Relaxed structures from a DFT study of Tc on Si's site in SiC (P63mc)

They can include metastable forms and reference structures, such as a clean host or a free molecule. Learned potentials proposed many of the starting structures, and made any amorphous part.

A periodic cell (C200Si199Tc, charge -1), relaxed in HSE06:
400
Lattice="15.3638 0 0 -7.6819 13.3055 0 0 0 20.1123" pbc="T T T"
Si 0.001 0.001 0.001
Si 9.216 0.001 0.001
Si 12.291 0 0.001
Si -1.535 2.663 0.001
Si 1.541 2.664 0.005
Si 7.676 2.664 0.005
Si 10.753 2.663 0.001
Si -3.073 5.324 0
Si -0.003 5.325 -0.001
Si 9.221 5.325 -0.001
Si -4.609 7.984 -0.002
Si -1.537 7.984 -0.002
Si 1.532 7.984 -0.001
Si 4.609 7.977 0.005
Si 7.685 7.984 -0.001
Si -6.145 10.644 0
Si -3.073 10.644 -0.002
Si -0.001 10.644 0
Si 3.072 10.643 0.001
Si 6.146 10.643 0.001
Si -4.608 13.302 -0.001
Si -1.538 13.302 -0.001
C 4.609 2.552 1.843
C 2.978 5.377 1.843
C 6.24 5.377 1.843
C 9.22 -0.001 1.887
C 12.291 0 1.886
C 15.362 -0.001 1.887
C 1.534 2.66 1.888
C 7.684 2.66 1.888
C 10.756 2.66 1.887
C 13.826 2.66 1.887
C -3.073 5.323 1.885
C -0.025 5.325 1.883
C 9.243 5.325 1.883
C -4.606 7.985 1.884
C -1.54 7.985 1.884
C 1.521 8.004 1.883
C 4.609 7.986 1.888
C 7.697 8.004 1.883
C -6.145 10.644 1.885
C -3.073 10.641 1.884
C -0.001 10.644 1.885
C 3.073 10.647 1.887
C 6.145 10.647 1.887
C -4.619 13.282 1.883
C -1.527 13.282 1.883
Si 0.002 1.776 2.514
Si 3.072 1.756 2.508
Si 6.146 1.756 2.508
Si 9.216 1.776 2.514
Si 12.291 1.774 2.514
Si -1.543 4.437 2.514
Si 1.52 4.444 2.508
Si 7.698 4.444 2.508
Si 10.761 4.437 2.514
Si -3.073 7.096 2.512
Si -0.004 7.098 2.512
Si 3.057 7.106 2.508
Si 6.161 7.106 2.508
Si 9.221 7.098 2.512
Si -4.609 9.758 2.512
Si -1.537 9.758 2.512
Si 1.532 9.762 2.514
Si 4.609 9.755 2.514
Si 7.686 9.762 2.514
Si -6.148 12.412 2.514
Si -3.073 12.415 2.512
Si 0.002 12.413 2.514
Si 3.072 12.419 2.514
Si 6.145 12.419 2.514
Tc 4.609 4.435 2.566
C 0 1.775 4.407
C 3.074 1.771 4.407
C 6.144 1.771 4.407
C 9.218 1.775 4.407
C 12.291 1.774 4.407
C -1.538 4.435 4.407
C 1.534 4.439 4.407
C 7.684 4.439 4.407
C 10.756 4.435 4.407
C -3.073 7.097 4.406
C -0.002 7.097 4.406
C 3.069 7.097 4.407
C 6.149 7.097 4.407
C 9.219 7.097 4.406
C -4.609 9.758 4.406
C -1.537 9.758 4.406
C 1.535 9.759 4.407
C 4.609 9.757 4.407
C 7.682 9.759 4.407
C -6.146 12.418 4.407
C -3.073 12.417 4.406
C 0 12.418 4.407
C 3.073 12.419 4.407
C 6.145 12.419 4.407
C 4.609 4.435 4.59
Si 0.001 0.001 5.026
Si 3.073 0.003 5.025
Si 6.144 0.003 5.025
Si 9.217 0.001 5.026
Si 12.291 0 5.026
Si -1.535 2.662 5.026
Si 1.542 2.665 5.023
Si 4.609 2.664 5.049
Si 7.675 2.665 5.023
Si 10.753 2.662 5.026
Si -3.073 5.322 5.026
Si 0.002 5.322 5.025
Si 3.075 5.321 5.049
Si 6.143 5.321 5.049
Si 9.215 5.322 5.025
Si -4.61 7.983 5.025
Si -1.536 7.983 5.025
Si 1.538 7.981 5.025
Si 4.609 7.976 5.023
Si 7.68 7.981 5.025
Si -6.146 10.645 5.026
Si -3.073 10.645 5.025
Si 0 10.645 5.026
Si 3.073 10.643 5.026
Si 6.145 10.643 5.026
C 0 0 6.914
C 9.218 0 6.914
C 12.291 0 6.914
C 4.609 2.644 6.943
C -1.537 2.662 6.914
C 1.537 2.662 6.914
C 7.681 2.662 6.914
C 10.754 2.662 6.914
C -3.073 5.323 6.914
C -0.003 5.324 6.916
C 3.057 5.331 6.943
C 6.161 5.331 6.943
C 9.22 5.324 6.916
C -4.609 7.984 6.914
C -1.537 7.984 6.914
C 1.534 7.985 6.916
C 4.609 7.983 6.914
C 7.684 7.985 6.916
C -6.145 10.644 6.914
C -3.073 10.644 6.914
C -0.001 10.644 6.914
C 3.072 10.644 6.914
C 6.145 10.644 6.914
C -4.609 13.303 6.916
C -1.537 13.303 6.916
Si 1.538 0.888 7.54
Si 7.68 0.888 7.54
Si 10.754 0.888 7.541
Si 13.828 0.888 7.541
Si 0.002 3.549 7.54
Si 3.074 3.549 7.545
Si 6.143 3.549 7.545
Si 9.216 3.549 7.54
Si 12.291 3.549 7.541
Si -1.537 6.209 7.541
Si 4.609 6.207 7.545
Si 10.755 6.209 7.541
Si -3.073 8.871 7.541
Si 0 8.871 7.541
Si 3.073 8.868 7.54
Si 6.145 8.868 7.54
Si 9.218 8.871 7.541
Si -4.61 11.532 7.541
Si -1.536 11.532 7.541
Si 1.536 11.532 7.541
Si 4.609 11.531 7.541
Si 7.682 11.532 7.541
Si 4.609 0.881 7.554
Si 1.531 6.212 7.554
Si 7.687 6.212 7.554
C 1.537 0.887 9.435
C 4.609 0.881 9.445
C 7.681 0.887 9.435
C 10.754 0.887 9.434
C 13.827 0.887 9.434
C 0 3.549 9.435
C 3.071 3.548 9.441
C 6.146 3.548 9.441
C 9.218 3.549 9.435
C 12.291 3.548 9.434
C -1.538 6.21 9.435
C 1.53 6.213 9.445
C 4.609 6.211 9.441
C 7.687 6.213 9.445
C 10.755 6.21 9.435
C -3.073 8.871 9.434
C -0.001 8.871 9.435
C 3.072 8.87 9.435
C 6.146 8.87 9.435
C 9.219 8.871 9.435
C -4.61 11.531 9.435
C -1.536 11.531 9.435
C 1.536 11.532 9.434
C 4.609 11.532 9.434
C 7.682 11.532 9.434
Si 0 0 10.054
Si 9.218 0 10.054
Si 12.291 0 10.054
Si -1.536 2.662 10.054
Si 1.537 2.662 10.056
Si 4.609 2.66 10.056
Si 7.681 2.662 10.056
Si 10.754 2.662 10.054
Si -3.073 5.323 10.054
Si -0.002 5.323 10.058
Si 3.071 5.323 10.056
Si 6.147 5.323 10.056
Si 9.22 5.323 10.058
Si -4.609 7.984 10.054
Si -1.537 7.984 10.054
Si 1.535 7.985 10.058
Si 4.609 7.983 10.056
Si 7.683 7.985 10.058
Si -6.146 10.645 10.054
Si -3.073 10.644 10.054
Si 0 10.645 10.054
Si 3.072 10.644 10.054
Si 6.145 10.644 10.054
Si -4.61 13.304 10.058
Si -1.536 13.304 10.058
C -0.001 0 11.941
C 3.071 -0.001 11.944
C 6.147 -0.001 11.944
C 9.219 0 11.941
C 12.291 0 11.941
C -1.537 2.661 11.941
C 1.535 2.661 11.943
C 4.609 2.661 11.943
C 7.683 2.661 11.943
C 10.755 2.661 11.941
C -3.073 5.322 11.941
C -0.002 5.322 11.944
C 3.072 5.323 11.943
C 6.146 5.323 11.943
C 9.22 5.322 11.944
C -4.609 7.984 11.941
C -1.537 7.984 11.941
C 1.536 7.985 11.944
C 4.609 7.985 11.943
C 7.682 7.985 11.944
C -6.146 10.645 11.941
C -3.073 10.644 11.941
C 0 10.645 11.941
C 3.073 10.645 11.941
C 6.145 10.645 11.941
Si -0.001 1.774 12.571
Si 3.072 1.774 12.571
Si 6.146 1.774 12.571
Si 9.218 1.774 12.571
Si 12.291 1.774 12.57
Si -1.537 4.435 12.57
Si 1.536 4.435 12.571
Si 4.609 4.435 12.571
Si 7.682 4.435 12.571
Si 10.755 4.435 12.57
Si -3.073 7.096 12.57
Si 0 7.097 12.57
Si 3.073 7.097 12.571
Si 6.145 7.097 12.571
Si 9.218 7.097 12.57
Si -4.61 9.758 12.57
Si -1.536 9.758 12.57
Si 1.536 9.759 12.57
Si 4.609 9.758 12.571
Si 7.681 9.759 12.57
Si -6.147 12.418 12.57
Si -3.073 12.419 12.57
Si 0.001 12.418 12.57
Si 3.073 12.419 12.57
Si 6.145 12.419 12.57
C -0.001 1.774 14.462
C 3.072 1.774 14.461
C 6.146 1.774 14.461
C 9.219 1.774 14.462
C 12.291 1.774 14.462
C -1.538 4.434 14.461
C 1.536 4.435 14.461
C 4.609 4.435 14.461
C 7.682 4.435 14.461
C 10.756 4.434 14.461
C -3.073 7.096 14.461
C 0 7.097 14.461
C 3.073 7.097 14.461
C 6.145 7.097 14.461
C 9.218 7.097 14.461
C -4.61 9.758 14.461
C -1.536 9.758 14.461
C 1.537 9.759 14.461
C 4.609 9.759 14.462
C 7.681 9.759 14.461
C -6.147 12.418 14.461
C -3.073 12.419 14.461
C 0.001 12.418 14.461
C 3.073 12.419 14.462
C 6.145 12.419 14.462
Si -0.001 0 15.085
Si 3.071 0 15.082
Si 6.147 0 15.082
Si 9.218 0 15.085
Si 12.291 0 15.085
Si -1.537 2.661 15.085
Si 1.536 2.661 15.084
Si 4.609 2.661 15.084
Si 7.682 2.661 15.084
Si 10.755 2.661 15.085
Si -3.073 5.322 15.083
Si -0.001 5.321 15.082
Si 3.073 5.322 15.084
Si 6.145 5.322 15.084
Si 9.219 5.321 15.082
Si -4.61 7.983 15.083
Si -1.537 7.983 15.083
Si 1.536 7.985 15.082
Si 4.609 7.984 15.084
Si 7.681 7.985 15.082
Si -6.146 10.645 15.083
Si -3.073 10.645 15.083
Si 0 10.645 15.083
Si 3.073 10.645 15.085
Si 6.145 10.645 15.085
C -0.001 0 16.97
C 9.218 0 16.97
C 12.291 0 16.97
C -1.537 2.661 16.97
C 1.535 2.661 16.967
C 4.609 2.66 16.966
C 7.683 2.661 16.967
C 10.755 2.661 16.97
C -3.073 5.322 16.967
C -0.003 5.321 16.964
C 3.071 5.323 16.966
C 6.147 5.323 16.966
C 9.221 5.321 16.964
C -4.609 7.984 16.967
C -1.537 7.984 16.967
C 1.536 7.987 16.964
C 4.609 7.985 16.967
C 7.682 7.987 16.964
C -6.146 10.645 16.967
C -3.073 10.644 16.967
C 0 10.645 16.967
C 3.073 10.645 16.97
C 6.145 10.645 16.97
C -4.612 13.304 16.964
C -1.534 13.304 16.964
Si 1.537 0.888 17.6
Si 4.609 0.881 17.591
Si 7.681 0.888 17.6
Si 10.754 0.887 17.6
Si 13.827 0.887 17.6
Si 0.001 3.549 17.6
Si 3.072 3.548 17.6
Si 6.146 3.548 17.6
Si 9.217 3.549 17.6
Si 12.291 3.549 17.6
Si -1.537 6.209 17.598
Si 1.531 6.212 17.591
Si 4.609 6.21 17.6
Si 7.687 6.212 17.591
Si 10.755 6.209 17.598
Si -3.073 8.871 17.598
Si -0.001 8.871 17.598
Si 3.073 8.87 17.6
Si 6.145 8.87 17.6
Si 9.218 8.871 17.598
Si -4.61 11.531 17.598
Si -1.536 11.531 17.598
Si 1.536 11.532 17.6
Si 4.609 11.531 17.6
Si 7.682 11.532 17.6
C 1.537 0.887 19.49
C 4.609 0.87 19.47
C 7.681 0.887 19.49
C 10.754 0.887 19.491
C 13.827 0.887 19.491
C 0 3.549 19.49
C 3.072 3.548 19.485
C 6.146 3.548 19.485
C 9.218 3.549 19.49
C 12.291 3.549 19.491
C -1.54 6.211 19.487
C 1.521 6.218 19.47
C 4.609 6.21 19.485
C 7.697 6.218 19.47
C 10.758 6.211 19.487
C -3.073 8.871 19.487
C -0.003 8.873 19.487
C 3.072 8.87 19.49
C 6.146 8.87 19.49
C 9.221 8.873 19.487
C -4.61 11.528 19.487
C -1.536 11.528 19.487
C 1.536 11.532 19.491
C 4.609 11.531 19.491
C 7.682 11.532 19.491
Si 4.609 2.645 20.102
Si 3.058 5.331 20.103
Si 6.159 5.331 20.103

A periodic cell (C200Si199Tc, charge +1, net moment 2 μB), relaxed in DD-r2SCAN (15.1% exact exchange):
400
Lattice="15.3472 0 0 -7.6736 13.2911 0 0 0 20.0951" pbc="T T T"
Si -0.001 0 -0.001
Si 3.069 0 -0.001
Si 6.139 0 -0.001
Si 9.208 0 -0.001
Si 12.277 0 -0.001
Si -1.536 2.659 -0.001
Si 1.534 2.659 -0.001
Si 4.604 2.659 -0.001
Si 7.674 2.659 -0.001
Si 10.742 2.659 -0.001
Si -3.07 5.317 -0.001
Si -0.001 5.317 -0.001
Si 3.069 5.318 -0.002
Si 6.139 5.317 -0.001
Si 9.208 5.317 -0.001
Si -4.605 7.974 -0.001
Si -1.535 7.975 -0.001
Si 1.534 7.975 -0.001
Si 4.603 7.975 -0.001
Si 7.673 7.975 -0.001
Si -6.14 10.633 -0.001
Si -3.07 10.633 -0.001
Si 0 10.633 -0.002
Si 3.069 10.633 -0.001
Si 6.138 10.633 -0.002
C -0.001 0 1.884
C 3.069 0 1.884
C 6.138 0 1.884
C 9.208 0.001 1.883
C 12.277 0.001 1.883
C -1.536 2.659 1.883
C 1.534 2.659 1.884
C 4.604 2.659 1.884
C 7.673 2.659 1.883
C 10.742 2.659 1.883
C -3.07 5.317 1.883
C -0.001 5.317 1.883
C 3.069 5.317 1.882
C 6.139 5.317 1.883
C 9.208 5.317 1.883
C -4.605 7.975 1.883
C -1.535 7.975 1.883
C 1.534 7.975 1.883
C 4.604 7.975 1.883
C 7.673 7.975 1.883
C -6.14 10.633 1.884
C -3.07 10.634 1.884
C 0 10.633 1.882
C 3.069 10.633 1.883
C 6.138 10.633 1.882
Si -0.002 1.773 2.508
Si 3.069 1.773 2.509
Si 6.139 1.773 2.508
Si 9.208 1.773 2.51
Si 12.277 1.772 2.51
Si -1.536 4.431 2.51
Si 1.534 4.432 2.508
Si 4.604 4.432 2.508
Si 7.673 4.431 2.51
Si 10.742 4.431 2.51
Si -3.07 7.089 2.51
Si 0 7.089 2.509
Si 3.069 7.09 2.51
Si 6.138 7.089 2.509
Si 9.208 7.089 2.51
Si -4.605 9.746 2.508
Si -1.534 9.746 2.508
Si 1.535 9.747 2.51
Si 4.603 9.747 2.51
Si 7.672 9.746 2.508
Si -6.139 12.405 2.509
Si -3.07 12.406 2.509
Si 0.001 12.405 2.508
Si 3.069 12.405 2.509
Si 6.137 12.405 2.508
C -0.001 1.773 4.4
C 3.069 1.773 4.404
C 6.139 1.773 4.4
C 9.208 1.772 4.401
C 12.277 1.772 4.402
C -1.535 4.431 4.402
C 1.534 4.433 4.399
C 4.603 4.433 4.399
C 7.673 4.431 4.401
C 10.742 4.431 4.402
C -3.07 7.089 4.402
C 0 7.089 4.401
C 3.069 7.09 4.401
C 6.138 7.089 4.4
C 9.207 7.089 4.401
C -4.605 9.746 4.4
C -1.533 9.746 4.399
C 1.535 9.747 4.401
C 4.603 9.747 4.401
C 7.671 9.746 4.399
C -6.139 12.406 4.404
C -3.07 12.406 4.404
C 0.002 12.404 4.399
C 3.069 12.405 4.4
C 6.136 12.404 4.399
Si 3.069 0.001 5.015
Si 6.144 0 5.012
Si 9.21 0 5.019
Si 12.276 0 5.019
Si 15.341 0 5.012
Si -1.537 2.659 5.019
Si 1.532 2.664 5.012
Si 4.606 2.664 5.012
Si 7.675 2.659 5.019
Si 10.742 2.659 5.021
Si -3.07 5.317 5.021
Si -0.001 5.318 5.019
Si 3.069 5.319 5.019
Si 6.139 5.318 5.019
Si 9.208 5.317 5.021
Si -4.605 7.973 5.019
Si -1.534 7.974 5.019
Si 1.535 7.975 5.02
Si 4.603 7.975 5.02
Si 7.672 7.974 5.019
Si -3.066 10.629 5.012
Si 0.002 10.632 5.019
Si 3.069 10.633 5.02
Si 6.136 10.632 5.019
Si 9.204 10.629 5.012
C 3.069 0.001 6.931
C 9.21 -0.001 6.905
C 12.275 -0.001 6.905
C -1.536 2.659 6.907
C 1.532 2.667 6.899
C 4.605 2.667 6.899
C 7.674 2.659 6.907
C 10.743 2.658 6.907
C -3.07 5.317 6.907
C 0 5.319 6.905
C 3.069 5.318 6.906
C 6.138 5.319 6.905
C 9.208 5.317 6.907
C -4.605 7.974 6.907
C -1.533 7.974 6.905
C 1.535 7.975 6.906
C 4.603 7.975 6.906
C 7.671 7.974 6.905
C -3.063 10.627 6.899
C 0.001 10.633 6.906
C 3.069 10.633 6.906
C 6.137 10.633 6.906
C 9.201 10.627 6.899
C -1.527 13.289 6.899
C 7.665 13.289 6.899
Si 1.509 0.901 7.497
Si 4.628 0.901 7.497
Si 7.681 0.888 7.531
Si 10.743 0.887 7.533
Si 13.804 0.888 7.531
Si 9.21 3.546 7.534
Si 12.275 3.546 7.534
Si -0.006 3.551 7.531
Si 3.069 3.55 7.529
Si 6.143 3.551 7.531
Si -1.536 6.203 7.533
Si 1.534 6.205 7.534
Si 4.604 6.205 7.534
Si 7.673 6.203 7.533
Si 10.743 6.201 7.534
Si -3.067 8.853 7.531
Si 0.001 8.86 7.534
Si 3.069 8.861 7.534
Si 6.137 8.86 7.534
Si 9.205 8.853 7.53
Si -4.605 11.491 7.497
Si -1.53 11.517 7.529
Si 1.536 11.519 7.534
Si 4.601 11.519 7.534
Si 7.668 11.517 7.529
C 1.444 0.939 9.395
C 4.694 0.939 9.395
C 7.689 0.889 9.424
C 10.743 0.888 9.424
C 13.796 0.889 9.424
C 9.209 3.545 9.425
C 12.276 3.546 9.425
C -0.011 3.557 9.424
C 3.069 3.551 9.424
C 6.148 3.557 9.424
C -1.537 6.202 9.424
C 1.534 6.205 9.426
C 4.604 6.205 9.426
C 7.674 6.202 9.424
C 10.743 6.201 9.425
C -3.064 8.846 9.424
C 9.202 8.846 9.424
C 0.001 8.86 9.426
C 3.069 8.861 9.426
C 6.137 8.86 9.426
C -4.605 11.415 9.395
C -1.53 11.516 9.424
C 1.536 11.519 9.426
C 4.601 11.519 9.426
C 7.668 11.517 9.424
Tc 3.069 0 9.995
Si 7.68 2.662 10.049
Si 10.743 2.659 10.048
Si 13.805 2.662 10.049
Si -3.071 5.316 10.048
Si -0.003 5.327 10.05
Si 3.069 5.329 10.049
Si 6.141 5.327 10.05
Si 9.209 5.316 10.048
Si -1.527 7.968 10.05
Si 1.536 7.976 10.048
Si 4.602 7.976 10.048
Si 7.665 7.968 10.05
Si 10.743 7.967 10.049
Si 0.01 10.627 10.049
Si 3.069 10.631 10.048
Si 6.128 10.627 10.049
Si 1.544 13.288 10.05
Si 4.593 13.288 10.05
Si 1.523 2.705 10.06
Si 4.615 2.705 10.06
Si -3.036 10.601 10.06
Si 9.173 10.601 10.06
Si -1.49 13.278 10.06
Si 7.628 13.278 10.06
C 6.145 -0.001 11.935
C 9.21 0 11.932
C 12.275 0 11.932
C 15.34 0 11.935
C -1.536 2.659 11.931
C 1.532 2.665 11.935
C 4.606 2.665 11.935
C 7.674 2.659 11.931
C 10.742 2.659 11.931
C -3.07 5.317 11.931
C -0.001 5.319 11.932
C 3.069 5.319 11.933
C 6.139 5.319 11.932
C 9.208 5.317 11.931
C -4.605 7.974 11.931
C -1.534 7.973 11.932
C 1.534 7.975 11.932
C 4.603 7.975 11.932
C 7.671 7.973 11.932
C -3.066 10.628 11.935
C 0.001 10.632 11.933
C 3.069 10.633 11.932
C 6.137 10.632 11.933
C 9.204 10.628 11.935
C 3.069 0.001 11.984
Si -0.006 1.776 12.565
Si 3.069 1.802 12.576
Si 6.143 1.776 12.565
Si 9.21 1.773 12.562
Si 12.275 1.773 12.562
Si -1.536 4.432 12.562
Si 1.532 4.441 12.568
Si 4.606 4.441 12.568
Si 7.674 4.432 12.562
Si 10.742 4.431 12.562
Si -3.069 7.087 12.562
Si 0.001 7.09 12.564
Si 3.069 7.092 12.563
Si 6.137 7.09 12.564
Si 9.207 7.087 12.562
Si -4.605 9.741 12.565
Si -1.527 9.74 12.567
Si 1.537 9.746 12.563
Si 4.601 9.746 12.563
Si 7.665 9.74 12.568
Si -6.165 12.391 12.576
Si -3.044 12.391 12.576
Si 0.009 12.402 12.568
Si 3.069 12.404 12.564
Si 6.128 12.402 12.568
C 0 1.773 14.451
C 3.069 1.776 14.457
C 6.138 1.772 14.451
C 9.208 1.772 14.45
C 12.277 1.772 14.451
C -1.535 4.431 14.45
C 1.534 4.432 14.453
C 4.604 4.432 14.453
C 7.673 4.431 14.45
C 10.743 4.431 14.45
C -3.07 7.089 14.45
C 0 7.089 14.452
C 3.069 7.089 14.451
C 6.138 7.089 14.452
C 9.208 7.089 14.45
C -4.605 9.747 14.451
C -1.534 9.746 14.453
C 1.535 9.747 14.451
C 4.603 9.747 14.451
C 7.672 9.746 14.453
C -6.142 12.404 14.457
C -3.067 12.404 14.457
C 0.001 12.405 14.453
C 3.069 12.405 14.452
C 6.137 12.405 14.453
Si 3.069 0.001 15.075
Si 6.143 0.002 15.077
Si 9.21 0.001 15.075
Si 12.275 0.001 15.075
Si 15.342 0.002 15.077
Si 1.531 2.662 15.077
Si 4.607 2.662 15.077
Si 7.675 2.66 15.074
Si 10.742 2.659 15.073
Si 13.81 2.66 15.074
Si -3.07 5.316 15.073
Si -0.002 5.318 15.075
Si 3.069 5.319 15.076
Si 6.14 5.318 15.075
Si 9.208 5.316 15.073
Si -1.535 7.973 15.075
Si 1.534 7.975 15.074
Si 4.603 7.975 15.074
Si 7.673 7.973 15.075
Si 10.743 7.973 15.074
Si -3.069 10.629 15.077
Si 0.001 10.632 15.076
Si 3.069 10.633 15.074
Si 6.136 10.632 15.076
Si 9.206 10.629 15.077
C -0.001 0.001 16.957
C 3.069 0.001 16.955
C 6.139 0.001 16.957
C 9.208 0.001 16.956
C 12.277 0.001 16.956
C -1.535 2.659 16.956
C 1.534 2.659 16.957
C 4.604 2.659 16.957
C 7.673 2.659 16.956
C 10.743 2.659 16.955
C -3.07 5.317 16.955
C -0.001 5.317 16.956
C 3.069 5.317 16.957
C 6.139 5.317 16.956
C 9.208 5.317 16.955
C -4.605 7.975 16.956
C -1.535 7.975 16.956
C 1.534 7.975 16.956
C 4.603 7.975 16.956
C 7.673 7.975 16.956
C -6.139 10.633 16.957
C -3.07 10.633 16.957
C 0 10.633 16.957
C 3.069 10.633 16.956
C 6.138 10.633 16.957
Si 1.534 0.887 17.585
Si 4.604 0.887 17.585
Si 7.674 0.887 17.586
Si 10.742 0.887 17.585
Si 13.811 0.887 17.586
Si -0.002 3.545 17.585
Si 3.069 3.546 17.586
Si 6.139 3.545 17.586
Si 9.208 3.545 17.584
Si 12.277 3.545 17.584
Si -1.536 6.203 17.585
Si 1.534 6.203 17.585
Si 4.604 6.203 17.585
Si 7.674 6.203 17.585
Si 10.743 6.202 17.584
Si -3.07 8.86 17.585
Si 0 8.861 17.585
Si 3.069 8.861 17.585
Si 6.138 8.861 17.585
Si 9.208 8.86 17.586
Si -4.605 11.519 17.585
Si -1.534 11.519 17.586
Si 1.535 11.519 17.585
Si 4.603 11.519 17.585
Si 7.672 11.519 17.586
C 1.534 0.886 19.474
C 4.603 0.886 19.474
C 7.673 0.887 19.474
C 10.742 0.887 19.474
C 13.812 0.887 19.474
C -0.001 3.545 19.474
C 3.069 3.545 19.474
C 6.138 3.545 19.474
C 9.208 3.545 19.474
C 12.277 3.545 19.474
C -1.536 6.203 19.474
C 1.534 6.203 19.474
C 4.604 6.203 19.474
C 7.673 6.203 19.474
C 10.742 6.203 19.474
C -3.07 8.861 19.474
C 0 8.861 19.474
C 3.069 8.861 19.474
C 6.138 8.861 19.474
C 9.208 8.861 19.474
C -4.605 11.52 19.474
C -1.535 11.519 19.474
C 1.534 11.52 19.474
C 4.603 11.519 19.474
C 7.673 11.519 19.474
